Relaxed structures from a DFT study of Co at the coincidence interface of Ru(0001) with O-terminated α-quartz SiO2(0001)

They can include metastable forms and reference structures, such as a clean host or a free molecule. Learned potentials proposed many of the starting structures, and made any amorphous part.

A slab (O48Ru91Si20), relaxed in r2SCAN with the first 25 atoms held:
159
Lattice="9.4652 2.342 0 -6.7608 7.0261 0 0 0 37.14" pbc="T T F"
Si 2.09 1.326 15.209
Si 6.592 3.058 15.228
Si 3.557 6.033 15.206
Si -1.089 5.077 15.303
O 6.552 4.449 16.041
O 3.452 4.636 15.992
O 1.813 2.608 16.143
O -4.709 7.048 16.205
O 6.249 1.89 16.342
O -1.665 6.231 16.326
O 3.222 7.204 16.305
O -0.812 3.856 16.372
Ru -3.401 7.061 17.901
Ru -0.624 2.4 18.028
Ru 2.076 2.408 18.04
Ru 4.856 2.367 17.996
Ru -1.95 4.682 17.99
Ru 0.694 4.678 18.018
Ru 3.458 4.68 17.973
Ru 6.185 4.686 17.969
Ru 2.101 7.044 17.993
Ru -5.979 7.071 17.987
Ru -0.599 7.055 17.959
Ru 4.692 7.06 17.988
Ru 7.449 2.318 18.052
O -0.226 0.763 6.317
O 4.166 2.118 6.432
O 1.103 5.547 6.572
O 0.411 6.627 6.679
O -4.31 4.815 6.844
O -1.381 2.746 7.605
O 6.704 5.106 7.602
Si -0.762 1.134 7.741
O 2.529 3.725 7.844
Si 3.676 2.525 7.88
Si -3.456 4.286 8.037
Si 1.669 5.023 8.143
O 7.513 2.625 8.408
O -2.211 5.152 8.614
O 2.562 6.222 8.731
O 2.969 1.341 8.75
O 4.933 2.982 8.825
O 0.33 1.348 8.915
O 0.373 4.822 9.062
O 5.145 6.136 9.347
Si 6.345 2.634 9.503
Si 1.707 1.301 9.727
Si -1.102 4.839 9.735
Si 3.652 5.992 9.915
O -0.347 8.2 10.202
O -1.36 3.41 10.429
O 3.339 4.546 10.565
O -4.931 6.973 10.592
O 6.583 3.668 10.737
O 1.684 2.527 10.794
O -1.239 5.905 10.945
O 3.397 7.027 11.114
Si -2.185 2.55 11.496
Si -0.766 7.341 11.483
Si 2.396 3.726 11.577
Si -5.519 6.046 11.752
O 1.26 4.657 12.264
O 6.144 5.758 12.269
O -1.963 8.082 12.28
O 2.652 9.032 12.47
O -1.155 2.049 12.645
O 0.434 7.116 12.565
O 3.317 3.191 12.78
O -4.329 5.772 12.83
Si 1.149 5.879 13.31
Si -0.425 0.873 13.449
Si 4.329 2.118 13.386
Si -3.554 4.494 13.439
O 2.599 6.242 13.919
O 5.575 2.948 13.997
O 0.977 1.379 14.063
O -2.126 4.868 14.106
O 3.576 1.332 14.583
O 0.311 5.476 14.648
O 8.087 2.75 14.679
O 5.049 6.254 14.667
Ru -0.61 0.802 20.038
Ru 2.095 0.801 20.029
Ru -1.985 3.144 20.043
Ru 3.448 3.147 20.047
Ru -3.328 5.506 20.006
Ru -0.628 5.506 20.025
Ru 2.084 5.487 20.019
Ru 4.794 5.493 20.021
Ru -1.967 7.826 20.02
Ru 3.419 7.838 20.048
Ru 0.734 3.144 20.063
Ru 6.14 3.169 20.056
Ru 0.732 7.832 20.07
Ru -0.624 2.371 22.185
Ru 2.091 2.371 22.174
Ru 4.784 2.371 22.171
Ru 7.498 2.382 22.186
Ru -1.985 4.718 22.159
Ru 0.739 4.719 22.169
Ru 3.438 4.716 22.176
Ru 6.129 4.725 22.177
Ru 2.083 7.048 22.174
Ru -6.029 7.063 22.179
Ru -3.32 7.058 22.165
Ru -0.623 7.057 22.17
Ru 4.79 7.055 22.168
Ru -0.618 0.813 24.321
Ru 2.087 0.81 24.324
Ru -1.971 3.155 24.32
Ru 0.731 3.155 24.323
Ru 3.437 3.156 24.32
Ru 6.139 3.154 24.325
Ru -3.326 5.499 24.317
Ru -0.622 5.495 24.314
Ru 2.084 5.495 24.321
Ru 4.787 5.499 24.32
Ru -1.973 7.837 24.321
Ru 0.731 7.838 24.32
Ru 3.437 7.837 24.323
Ru -0.621 2.375 26.457
Ru 2.084 2.375 26.454
Ru 4.789 2.374 26.454
Ru 7.493 2.373 26.457
Ru -1.972 4.717 26.451
Ru 0.73 4.716 26.452
Ru 3.437 4.716 26.458
Ru 6.141 4.718 26.451
Ru -6.028 7.059 26.456
Ru -3.323 7.058 26.453
Ru -0.62 7.057 26.451
Ru 2.085 7.059 26.452
Ru 4.788 7.059 26.454
Ru -0.619 0.813 28.59
Ru 2.085 0.814 28.591
Ru -1.972 3.156 28.59
Ru 0.734 3.155 28.591
Ru 3.437 3.155 28.59
Ru 6.141 3.156 28.591
Ru -3.323 5.497 28.592
Ru -0.62 5.497 28.591
Ru 2.084 5.498 28.59
Ru 4.79 5.497 28.589
Ru -1.971 7.839 28.592
Ru 0.733 7.839 28.59
Ru 3.437 7.839 28.592
Ru -0.621 2.376 30.638
Ru 2.084 2.377 30.639
Ru 4.789 2.376 30.637
Ru 7.494 2.376 30.638
Ru -1.971 4.719 30.637
Ru 0.733 4.715 30.638
Ru 3.437 4.719 30.639
Ru 6.141 4.716 30.638
Ru -6.029 7.06 30.638
Ru -3.323 7.059 30.637
Ru -0.621 7.06 30.637
Ru 2.088 7.06 30.637
Ru 4.787 7.059 30.638

A slab (CoO48Ru91Si20, net moment 2.5 μB), relaxed in r2SCAN with the first 25 atoms held:
160
Lattice="9.4652 2.342 0 -6.7608 7.0261 0 0 0 37.14" pbc="T T F"
Si 2.09 1.326 15.209
Si 6.592 3.058 15.228
Si 3.557 6.033 15.206
Si -1.089 5.077 15.303
O 6.552 4.449 16.041
O 3.452 4.636 15.992
O 1.813 2.608 16.143
O -4.709 7.048 16.205
O 6.249 1.89 16.342
O -1.665 6.231 16.326
O 3.222 7.204 16.305
O -0.812 3.856 16.372
Ru -3.401 7.061 17.901
Ru -0.624 2.4 18.028
Ru 2.076 2.408 18.04
Ru 4.856 2.367 17.996
Ru -1.95 4.682 17.99
Ru 0.694 4.678 18.018
Ru 3.458 4.68 17.973
Ru 6.185 4.686 17.969
Ru 2.101 7.044 17.993
Ru -5.979 7.071 17.987
Ru -0.599 7.055 17.959
Ru 4.692 7.06 17.988
Ru 7.449 2.318 18.052
O -1.024 1.63 6.494
O 3.569 2.668 6.602
O -4.176 4.887 6.569
O 0.577 6.061 6.555
O -0.004 7.234 7.497
O -1.487 2.722 7.587
O 3.103 3.803 7.646
O -4.785 6.006 7.56
Si -0.608 1.431 8.045
Si 4.048 2.576 8.145
Si -3.846 4.816 8.149
Si 0.899 6.046 8.14
O 0.892 1.58 8.554
O 5.56 2.835 8.573
O -2.42 5.201 8.748
O 2.343 6.384 8.728
O 8.153 2.685 8.996
O 4.932 6.064 9.12
O 3.425 1.505 9.178
O 0.185 5.01 9.151
Si 6.697 2.54 9.673
Si 1.924 1.339 9.764
Si -1.275 4.87 9.828
Si 3.467 5.971 9.803
O -0.179 8.072 10.274
O -1.437 3.369 10.4
O 3.21 4.479 10.376
O -4.974 6.908 10.441
O 1.651 2.445 10.916
O 6.556 3.592 10.898
O -1.414 5.91 11.066
O 3.396 6.969 11.069
Si 2.36 3.744 11.549
Si -2.2 2.538 11.561
Si -0.807 7.321 11.562
Si -5.544 6.023 11.674
O 1.245 4.71 12.205
O -1.98 8.208 12.211
O 6.136 5.783 12.27
O 2.642 9.065 12.369
O -1.114 2.094 12.666
O 3.358 3.323 12.733
O -4.345 5.785 12.747
O 0.352 7.098 12.67
Si 1.144 5.862 13.34
Si -0.417 0.86 13.432
Si 4.316 2.205 13.368
Si -3.562 4.539 13.433
O 2.6 6.241 13.905
O 0.983 1.334 14.049
O 5.572 2.992 13.992
O -2.13 4.923 14.083
O 3.551 1.375 14.516
O 8.067 2.718 14.622
O 5.039 6.296 14.645
O 0.337 5.391 14.656
Ru -0.61 0.801 20.036
Ru 2.095 0.801 20.029
Ru -1.986 3.145 20.041
Ru 3.448 3.147 20.046
Ru -3.328 5.505 20.004
Ru -0.628 5.506 20.025
Ru 2.084 5.487 20.018
Ru 4.794 5.492 20.018
Ru -1.967 7.825 20.02
Ru 3.419 7.838 20.049
Ru 0.734 3.143 20.063
Ru 6.14 3.169 20.056
Ru 0.732 7.831 20.069
Ru -0.625 2.37 22.184
Ru 2.092 2.371 22.173
Ru 4.784 2.371 22.169
Ru 7.498 2.382 22.186
Ru -1.985 4.717 22.158
Ru 0.739 4.717 22.169
Ru 3.438 4.716 22.177
Ru 6.13 4.724 22.177
Ru 2.084 7.047 22.172
Ru -6.028 7.063 22.178
Ru -3.321 7.057 22.165
Ru -0.623 7.057 22.168
Ru 4.79 7.055 22.168
Ru -0.619 0.812 24.318
Ru 2.087 0.809 24.321
Ru -1.973 3.155 24.32
Ru 0.731 3.155 24.32
Ru 3.438 3.157 24.319
Ru 6.139 3.155 24.325
Ru -3.328 5.496 24.317
Ru -0.623 5.494 24.309
Ru 2.086 5.494 24.321
Ru 4.787 5.498 24.323
Ru -1.973 7.837 24.316
Ru 0.731 7.838 24.315
Ru 3.437 7.834 24.323
Ru 4.79 2.373 26.447
Ru -1.971 4.717 26.445
Ru -0.62 7.057 26.444
Ru 2.085 7.058 26.445
Ru -0.621 2.373 26.455
Ru 2.084 2.375 26.453
Ru 7.493 2.371 26.456
Ru 0.728 4.717 26.45
Ru 3.437 4.715 26.469
Ru 6.141 4.718 26.463
Ru -6.027 7.058 26.454
Ru -3.322 7.059 26.452
Ru 4.787 7.059 26.465
Ru -0.62 0.814 28.584
Ru 2.083 0.812 28.585
Ru 3.44 3.147 28.582
Ru 6.142 3.148 28.583
Ru -1.967 3.161 28.582
Ru 0.735 3.154 28.584
Ru -3.317 5.503 28.582
Ru -0.625 5.499 28.595
Ru 2.076 5.5 28.58
Ru 4.789 5.496 28.604
Ru -1.967 7.841 28.596
Ru 0.733 7.833 28.595
Ru 3.429 7.839 28.585
Ru -0.635 2.385 30.632
Ru 2.1 2.383 30.633
Ru 4.792 2.382 30.646
Ru 7.498 2.382 30.637
Ru -1.981 4.717 30.646
Ru 0.737 4.707 30.636
Ru -6.032 7.043 30.633
Ru -3.333 7.059 30.635
Ru -0.62 7.059 30.638
Ru 2.089 7.053 30.646
Ru 3.354 4.675 30.668
Ru 6.218 4.671 30.666
Ru 4.794 7.148 30.666
Co 4.785 5.494 32.445

A slab (CoO48Ru91Si20, net moment 2.4 μB), relaxed in r2SCAN with the first 25 atoms held:
160
Lattice="9.4652 2.342 0 -6.7608 7.0261 0 0 0 37.14" pbc="T T F"
Si 2.09 1.326 15.209
Si 6.592 3.058 15.228
Si 3.557 6.033 15.206
Si -1.089 5.077 15.303
O 6.552 4.449 16.041
O 3.452 4.636 15.992
O 1.813 2.608 16.143
O -4.709 7.048 16.205
O 6.249 1.89 16.342
O -1.665 6.231 16.326
O 3.222 7.204 16.305
O -0.812 3.856 16.372
Ru -3.401 7.061 17.901
Ru -0.624 2.4 18.028
Ru 2.076 2.408 18.04
Ru 4.856 2.367 17.996
Ru -1.95 4.682 17.99
Ru 0.694 4.678 18.018
Ru 3.458 4.68 17.973
Ru 6.185 4.686 17.969
Ru 2.101 7.044 17.993
Ru -5.979 7.071 17.987
Ru -0.599 7.055 17.959
Ru 4.692 7.06 17.988
Ru 7.449 2.318 18.052
O -1.025 1.635 6.495
O 3.567 2.668 6.601
O -4.174 4.886 6.569
O 0.579 6.057 6.556
O -0.001 7.232 7.495
O -1.49 2.724 7.59
O 3.102 3.803 7.646
O -4.783 6.005 7.56
Si -0.61 1.431 8.045
Si 4.046 2.576 8.145
Si -3.843 4.815 8.149
Si 0.901 6.045 8.141
O 0.889 1.583 8.557
O 5.559 2.832 8.573
O -2.418 5.202 8.748
O 2.345 6.384 8.728
O 8.151 2.682 8.992
O 4.935 6.063 9.122
O 3.422 1.505 9.177
O 0.187 5.012 9.155
Si 6.696 2.539 9.672
Si 1.922 1.339 9.765
Si -1.274 4.871 9.83
Si 3.469 5.97 9.803
O -0.179 8.072 10.275
O -1.435 3.369 10.401
O 3.212 4.479 10.377
O -4.976 6.908 10.441
O 1.652 2.445 10.918
O 6.557 3.592 10.895
O -1.415 5.91 11.068
O 3.397 6.968 11.07
Si 2.361 3.745 11.55
Si -2.2 2.538 11.561
Si -0.809 7.322 11.563
Si -5.544 6.022 11.674
O 4.779 1.184 12.209
O 1.245 4.713 12.203
O 6.136 5.781 12.27
O 2.642 9.063 12.37
O -1.114 2.092 12.665
O 3.356 3.325 12.737
O -4.344 5.785 12.747
O 0.349 7.099 12.673
Si 1.144 5.863 13.34
Si -0.417 0.859 13.432
Si 4.315 2.206 13.368
Si -3.562 4.538 13.433
O 2.6 6.242 13.905
O 0.984 1.334 14.049
O 5.573 2.991 13.991
O -2.129 4.923 14.083
O 3.551 1.375 14.517
O 8.068 2.717 14.623
O 5.039 6.296 14.645
O 0.337 5.391 14.656
Ru -0.611 0.801 20.036
Ru 2.095 0.8 20.029
Ru -1.986 3.145 20.041
Ru 3.448 3.148 20.046
Ru -3.328 5.504 20.005
Ru -0.628 5.506 20.025
Ru 2.084 5.486 20.018
Ru 4.794 5.492 20.02
Ru -1.967 7.826 20.02
Ru 3.419 7.838 20.049
Ru 0.734 3.143 20.063
Ru 6.14 3.169 20.056
Ru 0.732 7.831 20.068
Ru -0.625 2.37 22.184
Ru 2.092 2.371 22.172
Ru 4.784 2.371 22.171
Ru 7.498 2.381 22.186
Ru -1.984 4.717 22.16
Ru 0.738 4.719 22.168
Ru 3.438 4.716 22.176
Ru 6.129 4.725 22.177
Ru 2.083 7.047 22.173
Ru -6.029 7.063 22.178
Ru -3.32 7.057 22.164
Ru -0.623 7.057 22.17
Ru 4.791 7.054 22.167
Ru -0.619 0.811 24.318
Ru 2.087 0.81 24.319
Ru -1.971 3.155 24.32
Ru 0.73 3.156 24.319
Ru 3.436 3.157 24.317
Ru 6.14 3.153 24.324
Ru -3.325 5.498 24.314
Ru -0.62 5.496 24.316
Ru 2.082 5.496 24.323
Ru 4.786 5.499 24.319
Ru -1.972 7.836 24.318
Ru 0.731 7.835 24.322
Ru 3.436 7.835 24.32
Ru 2.088 2.374 26.448
Ru -6.029 7.062 26.449
Ru -3.325 7.055 26.447
Ru -0.623 2.374 26.454
Ru 4.79 2.377 26.452
Ru 7.493 2.372 26.46
Ru -1.971 4.717 26.455
Ru 0.73 4.714 26.459
Ru 3.436 4.716 26.46
Ru 6.14 4.717 26.453
Ru -0.622 7.058 26.459
Ru 2.087 7.059 26.459
Ru 4.79 7.057 26.451
Ru -0.622 0.811 28.593
Ru 2.085 0.813 28.593
Ru 0.734 3.138 28.574
Ru -1.973 3.157 28.593
Ru 3.437 3.157 28.593
Ru 6.143 3.156 28.594
Ru -3.322 5.495 28.594
Ru -0.621 5.496 28.588
Ru 2.085 5.496 28.587
Ru 4.788 5.495 28.592
Ru -1.987 7.845 28.575
Ru 0.732 7.84 28.587
Ru 3.451 7.848 28.575
Ru -0.623 2.376 30.635
Ru 2.087 2.379 30.637
Ru 4.79 2.378 30.635
Ru 7.495 2.368 30.646
Ru -1.964 4.723 30.646
Ru 3.431 4.722 30.648
Ru 6.14 4.715 30.637
Ru -6.032 7.061 30.636
Ru -3.323 7.056 30.636
Ru 4.787 7.057 30.636
Ru 0.731 4.684 30.658
Ru -0.649 7.075 30.656
Ru 2.113 7.074 30.657
Co 0.733 6.283 32.558

A slab (CoO48Ru91Si20, net moment 2.8 μB), relaxed in r2SCAN with the first 25 atoms held:
160
Lattice="9.4652 2.342 0 -6.7608 7.0261 0 0 0 37.14" pbc="T T F"
Si 2.09 1.326 15.209
Si 6.592 3.058 15.228
Si 3.557 6.033 15.206
Si -1.089 5.077 15.303
O 6.552 4.449 16.041
O 3.452 4.636 15.992
O 1.813 2.608 16.143
O -4.709 7.048 16.205
O 6.249 1.89 16.342
O -1.665 6.231 16.326
O 3.222 7.204 16.305
O -0.812 3.856 16.372
Ru -3.401 7.061 17.901
Ru -0.624 2.4 18.028
Ru 2.076 2.408 18.04
Ru 4.856 2.367 17.996
Ru -1.95 4.682 17.99
Ru 0.694 4.678 18.018
Ru 3.458 4.68 17.973
Ru 6.185 4.686 17.969
Ru 2.101 7.044 17.993
Ru -5.979 7.071 17.987
Ru -0.599 7.055 17.959
Ru 4.692 7.06 17.988
Ru 7.449 2.318 18.052
O 3.408 1.454 6.522
O 1.005 5.308 6.567
O 0.269 6.418 6.724
O 0.391 0.683 6.933
O -4.055 5.439 6.997
Co -4.641 7.15 6.977
O -2.515 3.113 7.097
O -1.157 2.871 7.62
Si 3.451 2.283 7.884
O 2.505 3.612 7.859
Si -3.238 4.403 7.919
Si -0.702 1.285 7.952
Si 1.641 4.951 8.092
O 7.437 2.733 8.171
O 2.624 6.147 8.541
O 4.848 2.623 8.633
O -2.098 5.219 8.709
O 2.611 1.157 8.817
O 5.217 6.058 9.008
O 0.463 4.835 9.177
Si 6.316 2.598 9.329
O 0.064 1.389 9.402
Si 3.764 6.158 9.688
Si -1.011 4.875 9.843
Si 1.545 1.488 10.016
O -0.196 8.256 10.166
O 6.484 3.778 10.429
O 3.618 7.521 10.533
O 1.87 2.94 10.577
O -1.35 3.496 10.587
O 3.515 4.937 10.718
O -1.161 6.005 10.986
O 1.832 0.479 11.214
Si -2.143 2.386 11.424
Si -0.704 7.459 11.475
Si 2.51 4.011 11.574
Si -5.385 6.076 11.78
O 4.827 1.227 12.159
O 1.27 4.822 12.22
O -1.05 1.591 12.314
O 6.26 5.401 12.443
O -4.119 5.49 12.572
O 0.437 7.255 12.622
O 3.328 3.311 12.758
O 2.826 8.665 12.762
Si 4.31 2.189 13.345
Si 1.134 5.981 13.337
Si -0.371 0.672 13.444
Si -3.467 4.298 13.43
O 2.613 6.228 13.911
O 5.555 2.96 14.012
O 0.943 1.365 14.073
O -2.07 4.767 14.084
O 3.533 1.333 14.474
O 0.296 5.538 14.646
O 8.066 2.73 14.652
O 5.046 6.273 14.66
Ru -0.61 0.801 20.036
Ru 2.095 0.8 20.029
Ru -1.985 3.145 20.041
Ru 3.448 3.147 20.046
Ru -3.328 5.505 20.005
Ru -0.628 5.506 20.025
Ru 2.084 5.487 20.019
Ru 4.794 5.492 20.02
Ru -1.967 7.825 20.02
Ru 3.419 7.838 20.049
Ru 0.734 3.143 20.063
Ru 6.14 3.169 20.056
Ru 0.732 7.831 20.069
Ru -0.624 2.37 22.184
Ru 2.092 2.37 22.174
Ru 4.784 2.37 22.171
Ru 7.498 2.381 22.185
Ru -1.984 4.718 22.159
Ru 0.738 4.718 22.168
Ru 3.438 4.716 22.176
Ru 6.129 4.725 22.176
Ru 2.083 7.048 22.173
Ru -6.028 7.063 22.179
Ru -3.32 7.057 22.165
Ru -0.624 7.057 22.17
Ru 4.79 7.054 22.167
Ru -0.618 0.812 24.32
Ru 2.087 0.81 24.323
Ru -1.971 3.155 24.32
Ru 0.731 3.155 24.322
Ru 3.437 3.155 24.319
Ru 6.139 3.153 24.324
Ru -3.326 5.498 24.316
Ru -0.622 5.495 24.313
Ru 2.084 5.495 24.32
Ru 4.787 5.499 24.319
Ru -1.973 7.836 24.32
Ru 0.731 7.838 24.319
Ru 3.437 7.836 24.323
Ru -0.621 2.374 26.456
Ru 2.084 2.374 26.454
Ru 4.789 2.373 26.453
Ru 7.493 2.373 26.457
Ru -1.972 4.717 26.451
Ru 0.73 4.716 26.451
Ru 3.437 4.716 26.457
Ru 6.141 4.717 26.451
Ru -6.028 7.058 26.455
Ru -3.324 7.057 26.453
Ru -0.62 7.057 26.451
Ru 2.085 7.058 26.451
Ru 4.788 7.058 26.453
Ru -0.619 0.812 28.589
Ru 2.085 0.813 28.59
Ru -1.972 3.155 28.59
Ru 0.734 3.155 28.591
Ru 3.437 3.154 28.59
Ru 6.141 3.156 28.59
Ru -3.323 5.497 28.591
Ru -0.62 5.496 28.59
Ru 2.084 5.497 28.589
Ru 4.79 5.496 28.589
Ru -1.971 7.838 28.591
Ru 0.733 7.838 28.59
Ru 3.437 7.838 28.591
Ru -0.621 2.376 30.637
Ru 2.084 2.377 30.638
Ru 4.789 2.375 30.637
Ru 7.494 2.375 30.637
Ru -1.97 4.718 30.637
Ru 0.733 4.714 30.637
Ru 3.437 4.718 30.638
Ru 6.141 4.715 30.637
Ru -6.028 7.059 30.637
Ru -3.323 7.058 30.637
Ru -0.621 7.06 30.637
Ru 2.088 7.06 30.637
Ru 4.787 7.059 30.638
